Relaxed crystal structures

Cu3Ta22S36 (Cm), relaxed in r2SCAN:
{"group": "Cm", "cell": {"a": 25.912, "b": 3.321, "c": 28.058, "beta": 112.87}, "sites": [["Cu", "2a", -0.0031, 0, -0.0027], ["Cu", "2a", 0.1156, 0, 0.2301], ["Cu", "2a", 0.5563, 0, 0.1133], ["Ta", "2a", 0.0133, 0, 0.3132], ["Ta", "2a", 0.1042, 0, 0.9903], ["Ta", "2a", 0.1089, 0, 0.754], ["Ta", "2a", 0.1276, 0, 0.5312], ["Ta", "2a", 0.219, 0, 0.2162], ["Ta", "2a", 0.2348, 0, 0.7522], ["Ta", "2a", 0.3289, 0, 0.439], ["Ta", "2a", 0.3396, 0, 0.9721], ["Ta", "2a", 0.4357, 0, 0.6599], ["Ta", "2a", 0.4544, 0, 0.4374], ["Ta", "2a", 0.4553, 0, 0.2001], ["Ta", "2a", 0.5483, 0, 0.8778], ["Ta", "2a", 0.5635, 0, 0.6584], ["Ta", "2a", 0.5729, 0, 0.421], ["Ta", "2a", 0.6612, 0, 0.1033], ["Ta", "2a", 0.6821, 0, 0.6411], ["Ta", "2a", 0.7757, 0, 0.3259], ["Ta", "2a", 0.7873, 0, 0.8664], ["Ta", "2a", 0.8814, 0, 0.5502], ["Ta", "2a", 0.899, 0, 0.0899], ["Ta", "2a", 0.99, 0, 0.7698], ["Ta", "2a", 1, 0, 0.5331], ["S", "2a", 0.0318, 0, 0.4617], ["S", "2a", 0.0323, 0, 0.2329], ["S", "2a", 0.0823, 0, 0.07], ["S", "2a", 0.0893, 0, 0.8364], ["S", "2a", 0.1406, 0, 0.6821], ["S", "2a", 0.1494, 0, 0.4536], ["S", "2a", 0.1998, 0, 0.2979], ["S", "2a", 0.1984, 0, 0.0606], ["S", "2a", 0.2456, 0, 0.9058], ["S", "2a", 0.2582, 0, 0.675], ["S", "2a", 0.3054, 0, 0.5163], ["S", "2a", 0.3139, 0, 0.2837], ["S", "2a", 0.3607, 0, 0.1309], ["S", "2a", 0.3636, 0, 0.8961], ["S", "2a", 0.4136, 0, 0.7372], ["S", "2a", 0.4229, 0, 0.5093], ["S", "2a", 0.4734, 0, 0.3552], ["S", "2a", 0.4754, 0, 0.1205], ["S", "2a", 0.5255, 0, 0.9558], ["S", "2a", 0.5315, 0, 0.7296], ["S", "2a", 0.5813, 0, 0.5726], ["S", "2a", 0.5897, 0, 0.3419], ["S", "2a", 0.6403, 0, 0.1844], ["S", "2a", 0.6425, 0, 0.9488], ["S", "2a", 0.6902, 0, 0.7942], ["S", "2a", 0.7032, 0, 0.5633], ["S", "2a", 0.7546, 0, 0.4056], ["S", "2a", 0.7553, 0, 0.1724], ["S", "2a", 0.806, 0, 0.0188], ["S", "2a", 0.8092, 0, 0.7868], ["S", "2a", 0.8602, 0, 0.6278], ["S", "2a", 0.8732, 0, 0.3967], ["S", "2a", 0.9191, 0, 0.2433], ["S", "2a", 0.9174, 0, 0.0085], ["S", "2a", 0.9719, 0, 0.8481], ["S", "2a", 0.9822, 0, 0.6187]]}

Cu2InS3 (Fdd2), relaxed in r2SCAN:
{"group": "Fdd2", "cell": {"a": 7.653, "b": 22.876, "c": 10.855}, "sites": [["Cu", "8a", 0, 0, 0], ["Cu", "8a", 0, 0, 0.496], ["Cu", "16b", 0.0043, 0.1642, 0.4921], ["In", "16b", 0.0094, 0.3282, 0.4941], ["S", "16b", 0, 0.2413, 0.3603], ["S", "16b", 0.0121, 0.0799, 0.8706], ["S", "16b", 0.0207, 0.4181, 0.8775]]}

CuInS2 (I-42d), relaxed in r2SCAN:
{"group": "I-42d", "cell": {"a": 5.522, "c": 11.128}, "sites": [["Cu", "4a", 0, 0, 0], ["In", "4b", 0, 0, 0.5], ["S", "8d", 0.2218, 0.25, 0.125]]}

CaCu2S2 (P-3m1), relaxed in r2SCAN:
{"group": "P-3m1", "cell": {"a": 3.894, "c": 6.506}, "sites": [["Ca", "1a", 0, 0, 0], ["Cu", "2d", "1/3", "2/3", 0.3744], ["S", "2d", "1/3", "2/3", 0.7412]]}

Sc4CuS2 (Cmcm), relaxed in r2SCAN:
{"group": "Cmcm", "cell": {"a": 3.607, "b": 11.825, "c": 12.556}, "sites": [["Sc", "4a", 0, 0, 0], ["Sc", "4c", 0, 0.4445, 0.25], ["Sc", "8f", 0, 0.276, 0.6238], ["Cu", "4c", 0, 0.1119, 0.25], ["S", "8f", 0, 0.3627, 0.0612]]}

Sc4CuS2 (R-3m), relaxed in r2SCAN:
{"group": "R-3m", "cell": {"a": 3.568, "c": 36.73}, "sites": [["Cu", "3a", 0, 0, 0], ["Sc", "6c", 0, 0, 0.3802], ["Sc", "6c", 0, 0, 0.1307], ["S", "6c", 0, 0, 0.2442]]}

Sc4CuS2 (P63/mmc), relaxed in r2SCAN:
{"group": "P6_3/mmc", "cell": {"a": 3.544, "c": 24.951}, "sites": [["Cu", "2c", "1/3", "2/3", 0.25], ["Sc", "4e", 0, 0, 0.1782], ["Sc", "4f", "1/3", "2/3", 0.0524], ["S", "4f", "2/3", "1/3", 0.115]]}
